Relaxed structures: GaAs0.3125Sb0.6875/In0.0625Al0.9375As on In0.25Ga0.75As(001)

Each layer is strained to the substrate's lattice, and an alloy is one quasirandom cell.

Bulk In0.0625Al0.9375As, strained in its (001) plane (In0.0625Al0.9375As), relaxed in r2SCAN+rVV10:
{"group": "P-4m2", "cell": {"a": 8.146, "c": 11.242}, "sites": [["Al", "1b", 0.5, 0.5, 0], ["Al", "1c", 0.5, 0.5, 0.5], ["Al", "1d", 0, 0, 0.5], ["Al", "2g", 0, 0.5, 0.4997], ["Al", "2g", 0, 0.5, 0.9999], ["Al", "8l", 0.2517, 0.252, 0.2521], ["As", "4j", 0, 0.25, 0.375], ["As", "4j", 0, 0.2619, 0.8674], ["As", "4k", 0.25, 0.5, 0.1251], ["As", "4k", 0.2513, 0.5, 0.6229], ["In", "1a", 0, 0, 0]]}

A superlattice of the two layers (22 Al, 33 As, 24 Ga, 2 In and 15 Sb atoms), relaxed in r2SCAN:
96
Lattice="8.1459 0 0 0 8.1459 0 0 0 35.3234" pbc="T T T"
Ga 0.002 4.1 0.712
Ga 4.07 4.069 0.812
Ga 0.067 8.117 0.83
Ga 3.995 8.145 0.879
Sb 2.001 4.086 2.347
As 2.008 8.116 2.346
Sb 6.145 4.095 2.356
Sb 6.126 8.127 2.406
Ga 1.946 1.939 3.807
Ga 6.223 2.063 3.941
Ga 2.024 6.185 3.897
Ga 6.113 6.086 4.022
As 0.052 2.04 5.369
Sb 4.043 2.041 5.356
As 0.034 6.108 5.374
As 4.033 6.095 5.368
Ga 0.012 0 6.747
Ga 0.09 4.078 6.818
Ga 4.071 8.049 6.817
Ga 3.969 4.156 6.891
As 2.014 4.093 8.365
Sb 6.118 4.088 8.397
Sb 2.022 8.136 8.376
Sb 6.131 8.13 8.367
Ga 2.03 2.139 9.857
Ga 2.018 6.016 9.878
Ga 6.109 2.011 9.978
Ga 6.124 6.135 10.002
Sb 0.038 2.029 11.546
Sb 4.028 2.019 11.529
Sb 0.042 6.115 11.543
Sb 4.03 6.126 11.532
Ga 4.079 4.071 13.092
Ga 8.139 4.087 13.116
Ga 3.947 0.001 13.203
Ga 0.121 8.126 13.185
Sb 2.045 4.086 14.678
Sb 6.1 4.095 14.697
As 2.02 8.124 14.741
Sb 6.121 8.131 14.685
Ga 1.977 1.967 16.178
Ga 6.191 2.042 16.256
Ga 6.086 6.112 16.337
Ga 2.055 6.166 16.263
Sb 4.062 2.016 17.748
As 0.03 2.118 17.662
As 0.016 6.035 17.659
As 4.054 6.132 17.762
Al 0.021 4.083 19.147
In 0.001 0 19.185
Al 4.055 4.171 19.243
Al 4.071 8.05 19.289
As 2.014 4.093 20.631
As 6.134 4.092 20.595
As 2.106 8.129 20.734
As 6.041 8.128 20.728
Al 6.099 2.063 22.039
Al 2.048 2.057 22.052
Al 2.027 6.091 22.088
Al 6.122 6.084 22.074
As 8.143 2.042 23.44
As 4.077 2.052 23.454
As 4.077 6.095 23.462
As 8.144 6.105 23.484
Al 4.076 0.002 24.85
Al 8.144 0.009 24.862
Al 0 4.064 24.865
Al 4.074 4.072 24.853
As 2.051 4.07 26.244
As 6.096 4.07 26.245
As 2.041 0.003 26.265
As 6.107 0.004 26.265
Al 6.094 6.095 27.649
Al 2.054 2.052 27.655
Al 6.093 2.051 27.653
Al 2.053 6.094 27.651
As 8.144 2.136 29.002
As 8.144 6.009 29.001
As 4.076 2.041 29.081
As 4.076 6.106 29.082
In 0.001 0 30.496
Al 4.074 0.003 30.481
Al 4.08 4.07 30.498
Al 8.139 4.072 30.503
As 2.041 4.069 31.899
As 6.104 4.069 31.933
As 2.144 0.004 31.977
As 6.003 0.004 31.979
Al 2.055 2.05 33.331
Al 2.068 6.095 33.314
Al 6.079 6.114 33.341
Al 6.089 2.031 33.357
As 0.012 2.009 34.715
As 0.014 6.138 34.664
As 4.058 2.031 34.764
As 4.06 6.111 34.762
